Relaxed structures: Fm-3m LiCl(100) on Ia-3 Y2O3(110)

12 cells of LiCl(100) on 2 of Y2O3(110), with [011] along [001]; the film is strained by +4.1% and −1.8% in the plane and −0.6% along its normal. The learned potential PET-MAD placed the film on the substrate, for up to three pairs of terminations. DFT then relaxed up to 6 Å on each side of the interface, with the rest of the substrate held and the rest of the film rigid, and the same atoms of each slab alone.

The interface (Cl96Li96O120Y80), relaxed in r2SCAN+rVV10:
392
Lattice="6.1113 8.6428 0 -12.2227 8.6428 0 0 0 50.4" pbc="T T F"
Y 1.737 5.123 6.634
O -3.744 8.007 6.6
O 5.423 8.007 6.6
O -7.068 9.467 6.587
O 2.099 9.467 6.587
Y -1.319 13.765 6.634
O -5.24 5.138 6.674
O -8.296 13.781 6.674
O -0.431 5.522 6.796
Y -1.753 7.263 6.848
Y -7.842 11.571 6.835
Y 1.325 11.571 6.835
O -3.487 14.165 6.796
Y -4.809 15.906 6.848
O 2.05 3.072 6.92
O -1.006 11.714 6.92
O -2.675 3.271 6.982
Y -4.915 9.826 7.008
Y 4.252 9.826 7.008
O -5.731 11.913 6.982
Y -4.772 6.605 8.212
Y 4.395 6.605 8.212
O -9.924 8.548 8.213
O -0.757 8.548 8.213
O -7.128 6.404 8.343
O 2.039 6.404 8.343
O -0.489 2.272 8.497
Y -1.496 4.283 8.463
Y -7.665 8.625 8.53
Y 1.502 8.625 8.53
O -3.545 10.914 8.497
Y -4.552 12.926 8.463
O -2.563 6.33 8.619
O -5.618 14.972 8.619
Y -10.536 10.656 8.815
Y -1.369 10.656 8.815
O -5.429 8.737 8.866
O 3.738 8.737 8.866
O -8.204 10.816 8.858
O 0.963 10.816 8.858
Y -1.328 7.403 10.229
Y -4.384 16.046 10.229
O -2.573 3.25 10.277
O -5.1 5.609 10.256
O -5.628 11.893 10.277
O -8.156 14.252 10.256
Y -1.347 1.367 10.44
O -0.473 5.261 10.36
Y -4.403 10.01 10.44
O -3.529 13.904 10.36
O 2.052 3.471 10.526
Y -7.439 5.679 10.459
Y 1.728 5.679 10.459
O -1.004 12.114 10.526
O -8.332 7.836 10.602
O 0.835 7.836 10.602
O -11.372 9.431 10.615
O -2.205 9.431 10.615
Y -4.769 3.394 10.68
Y -7.825 12.037 10.68
O -5.25 8.638 11.989
O 3.917 8.638 11.989
Y -1.726 4.462 12.065
O -2.329 6.713 12.071
Y -4.782 13.105 12.065
O -5.385 15.356 12.071
O -8.44 10.482 12.227
O 0.727 10.482 12.227
Y 1.528 2.161 12.309
Y -4.583 6.482 12.309
Y 4.583 6.482 12.309
Y -1.528 10.803 12.309
O -0.727 2.482 12.39
O -3.782 11.125 12.39
O -6.838 6.251 12.547
O 2.329 6.251 12.547
O -3.917 4.326 12.628
Y -7.441 8.502 12.552
Y 1.726 8.502 12.552
O -6.973 12.969 12.628
Y -1.329 0.94 13.937
Y -4.385 9.583 13.937
O 2.194 3.515 14.016
O -0.862 5.123 14.025
O -0.862 12.158 14.016
O -3.917 13.766 14.025
O -11.228 9.496 14.098
O -2.061 9.496 14.098
Y -1.726 7.282 14.18
Y -7.838 11.603 14.18
Y 1.329 11.603 14.18
Y -4.782 15.924 14.18
O -4.05 7.377 14.335
O 5.117 7.377 14.335
O -8.694 7.704 14.262
O 0.473 7.704 14.262
O -6.584 9.722 14.344
O 2.583 9.722 14.344
Y -7.838 5.542 14.423
Y 1.329 5.542 14.423
O -3.782 4.231 15.732
O -6.838 12.874 15.732
O -0.994 2.119 15.813
Y 1.329 2.301 15.808
O -4.05 10.761 15.813
Y -1.726 10.944 15.808
O -6.584 6.624 15.97
O 2.583 6.624 15.97
Y -1.528 4.321 16.051
Y -7.639 8.643 16.051
Y 1.528 8.643 16.051
O -8.694 10.661 16.132
O 0.473 10.661 16.132
Y -4.583 12.964 16.051
Y -4.385 6.342 16.294
O -2.061 6.524 16.289
Y -7.441 14.984 16.294
O -5.117 15.167 16.289
O 0.727 4.412 16.37
O -2.329 13.055 16.37
Y -4.385 3.101 17.679
Y -7.441 11.743 17.679
O -8.694 7.563 17.759
O 0.473 7.563 17.759
O -6.584 9.582 17.84
O 2.583 9.582 17.84
O -11.228 9.908 17.767
O -2.061 9.908 17.767
Y -1.329 1.361 17.922
Y -7.441 5.683 17.922
Y 1.726 5.683 17.922
Y -4.385 10.004 17.922
O -4.05 7.79 18.005
O 5.117 7.79 18.005
O -2.194 3.52 18.078
O -5.25 5.128 18.086
O -5.25 12.163 18.078
O -8.306 13.77 18.086
Y -10.893 7.703 18.166
Y -1.726 7.703 18.166
O 0.875 4.341 19.495
Y -7.828 8.795 19.535
Y 1.32 8.786 19.547
O 0.714 11.03 19.534
O -2.22 12.95 19.459
O -8.42 11.041 19.558
O -2.333 6.176 19.737
O -5.386 14.785 19.7
Y 1.54 2.18 19.778
Y -4.579 6.51 19.786
Y 4.577 6.481 19.782
Y -1.536 10.782 19.771
O -6.853 6.807 19.876
O 2.328 6.809 19.893
O -0.708 1.958 20.006
Y -1.304 4.207 20.01
Y -4.386 12.786 20.025
O -0.875 8.634 20.127
O -10.019 8.653 20.122
O -3.794 10.548 20.075
Y -1.333 13.895 21.406
O -5.15 5.188 21.518
Y 1.765 5.288 21.479
O 5.255 7.857 21.477
O -6.922 9.444 21.476
O 2.228 9.498 21.464
O -3.926 7.836 21.563
Y 1.364 11.646 21.629
O -8.155 13.834 21.584
Y -4.803 15.904 21.648
Y -7.819 11.606 21.686
O 2.111 3.062 21.792
O -2.545 3.431 21.754
Y -1.736 7.287 21.772
O -0.983 11.696 21.764
O -5.599 12.008 21.82
O -3.539 14.022 21.815
Y -1.659 1.276 21.943
O -0.451 5.436 21.856
Y -4.746 9.861 22.092
Y -4.844 6.608 23.227
Y 4.407 6.737 23.241
O -9.987 8.504 23.24
O -0.672 8.628 23.158
O -0.334 2.465 23.28
O -7.158 6.351 23.318
O 2.13 6.511 23.342
Y -1.467 4.332 23.429
Y -7.681 8.562 23.359
Y 1.586 8.706 23.415
Y -4.561 13.012 23.441
O -5.7 14.872 23.521
O -2.75 6.095 23.597
Y -10.476 10.588 23.646
Y -1.234 10.624 23.599
O -3.429 11.062 23.592
O 3.794 8.796 23.744
O -8.241 10.711 23.673
O 0.99 10.932 23.688
O -5.498 8.63 23.838
Li -4.704 16.101 24.645
Li -7.449 5.856 25.148
Li 1.976 6.044 25.174
Li -2.717 6.336 25.486
Li 4.271 9.284 25.459
Li -8.008 10.921 25.494
Li 1.337 11.42 25.468
Li -3.558 10.914 25.563
Cl 2.29 3.762 25.723
Li -5.458 8.476 25.73
Cl -5.846 11.62 25.7
Cl -0.336 5.984 25.814
Cl -3.67 14.154 25.832
Cl -2.34 3.197 25.88
Cl -5.114 5.819 25.903
Cl 0.579 0.825 26.002
Cl 4.425 6.607 26.031
Cl -2.947 8.662 26.013
Cl -7.899 8.385 26.068
Cl -1.163 11.7 26.057
Cl 1.604 8.972 26.164
Li 0.045 3.185 26.419
Li -0.63 8.31 26.415
Li -6.019 13.843 26.549
Li -5.191 5.639 28.6
Cl -2.683 5.957 28.593
Li -8.287 7.861 28.571
Cl -5.645 8.265 28.582
Li -3.196 8.538 28.646
Cl 4.359 9.507 28.623
Li -11.309 9.698 28.631
Cl -8.822 10.361 28.647
Cl -3.693 11.144 28.585
Li -1.155 11.518 28.619
Cl 1.349 11.728 28.614
Li -2.348 3.422 28.661
Cl 0.267 3.703 28.657
Li 2.856 4.143 28.711
Li -0.182 6.185 28.738
Cl 2.274 6.582 28.699
Li 4.734 7.073 28.67
Cl -0.689 8.821 28.692
Li 1.888 9.163 28.674
Cl -6.798 13.181 28.668
Cl -1.568 14.017 28.684
Cl -4.73 15.962 28.66
Li -6.207 10.712 28.761
Li -3.918 13.613 28.791
Cl 0.86 1.288 31.169
Cl -2.195 3.449 31.169
Li 0.351 3.809 31.169
Cl 2.897 4.169 31.169
Cl -5.251 5.61 31.169
Li -2.705 5.97 31.169
Cl -0.158 6.33 31.169
Li 2.388 6.69 31.169
Cl 4.935 7.05 31.169
Cl -8.307 7.77 31.169
Li -5.76 8.13 31.169
Cl -3.214 8.491 31.169
Li -0.668 8.851 31.169
Cl 1.879 9.211 31.169
Li 4.425 9.571 31.169
Li -8.816 10.291 31.169
Cl -6.27 10.651 31.169
Li -3.723 11.011 31.169
Cl -1.177 11.371 31.169
Li 1.37 11.732 31.169
Li -6.779 13.172 31.169
Cl -4.232 13.532 31.169
Li -1.686 13.892 31.169
Li -4.742 16.053 31.169
Li 0.86 1.288 33.694
Li -2.195 3.449 33.694
Cl 0.351 3.809 33.694
Li 2.897 4.169 33.694
Li -5.251 5.61 33.694
Cl -2.705 5.97 33.694
Li -0.158 6.33 33.694
Cl 2.388 6.69 33.694
Li 4.935 7.05 33.694
Li -8.307 7.77 33.694
Cl -5.76 8.13 33.694
Li -3.214 8.491 33.694
Cl -0.668 8.851 33.694
Li 1.879 9.211 33.694
Cl 4.425 9.571 33.694
Cl -8.816 10.291 33.694
Li -6.27 10.651 33.694
Cl -3.723 11.011 33.694
Li -1.177 11.371 33.694
Cl 1.37 11.732 33.694
Cl -6.779 13.172 33.694
Li -4.232 13.532 33.694
Cl -1.686 13.892 33.694
Cl -4.742 16.053 33.694
Cl 0.86 1.288 36.218
Cl -2.195 3.449 36.218
Li 0.351 3.809 36.218
Cl 2.897 4.169 36.218
Cl -5.251 5.61 36.218
Li -2.705 5.97 36.218
Cl -0.158 6.33 36.218
Li 2.388 6.69 36.218
Cl 4.935 7.05 36.218
Cl -8.307 7.77 36.218
Li -5.76 8.13 36.218
Cl -3.214 8.491 36.218
Li -0.668 8.851 36.218
Cl 1.879 9.211 36.218
Li 4.425 9.571 36.218
Li -8.816 10.291 36.218
Cl -6.27 10.651 36.218
Li -3.723 11.011 36.218
Cl -1.177 11.371 36.218
Li 1.37 11.732 36.218
Li -6.779 13.172 36.218
Cl -4.232 13.532 36.218
Li -1.686 13.892 36.218
Li -4.742 16.053 36.218
Li 0.86 1.288 38.743
Li -2.195 3.449 38.743
Cl 0.351 3.809 38.743
Li 2.897 4.169 38.743
Li -5.251 5.61 38.743
Cl -2.705 5.97 38.743
Li -0.158 6.33 38.743
Cl 2.388 6.69 38.743
Li 4.935 7.05 38.743
Li -8.307 7.77 38.743
Cl -5.76 8.13 38.743
Li -3.214 8.491 38.743
Cl -0.668 8.851 38.743
Li 1.879 9.211 38.743
Cl 4.425 9.571 38.743
Cl -8.816 10.291 38.743
Li -6.27 10.651 38.743
Cl -3.723 11.011 38.743
Li -1.177 11.371 38.743
Cl 1.37 11.732 38.743
Cl -6.779 13.172 38.743
Li -4.232 13.532 38.743
Cl -1.686 13.892 38.743
Cl -4.742 16.053 38.743
Cl 0.86 1.288 41.24
Cl -2.196 3.449 41.24
Cl 2.897 4.169 41.24
Cl -5.251 5.609 41.24
Cl -0.158 6.329 41.24
Cl 4.934 7.05 41.24
Cl -8.307 7.77 41.24
Cl -3.214 8.49 41.24
Cl 1.879 9.21 41.24
Cl -6.27 10.651 41.24
Cl -1.177 11.371 41.24
Cl -4.233 13.532 41.24
Li 0.362 3.817 41.306
Li -2.694 5.978 41.306
Li 2.399 6.698 41.306
Li -5.749 8.138 41.306
Li -0.657 8.858 41.306
Li 4.436 9.579 41.306
Li -8.805 10.299 41.306
Li -3.712 11.019 41.306
Li 1.38 11.739 41.306
Li -6.768 13.18 41.306
Li -1.675 13.9 41.306
Li -4.731 16.061 41.306
Li 0.862 1.293 43.654
Li -2.193 3.454 43.654
Li 2.9 4.174 43.654
Li -5.249 5.614 43.654
Li -0.156 6.335 43.654
Li 4.937 7.055 43.654
Li -8.305 7.775 43.654
Li -3.212 8.495 43.654
Li 1.881 9.216 43.654
Li -6.268 10.656 43.654
Li -1.175 11.376 43.654
Li -4.23 13.537 43.654
Cl 0.353 3.809 43.826
Cl -2.702 5.97 43.826
Cl 2.39 6.69 43.826
Cl -5.758 8.131 43.826
Cl -0.665 8.851 43.826
Cl 4.427 9.571 43.826
Cl -8.814 10.291 43.826
Cl -3.721 11.011 43.826
Cl 1.372 11.732 43.826
Cl -6.777 13.172 43.826
Cl -1.684 13.892 43.826
Cl -4.74 16.053 43.826
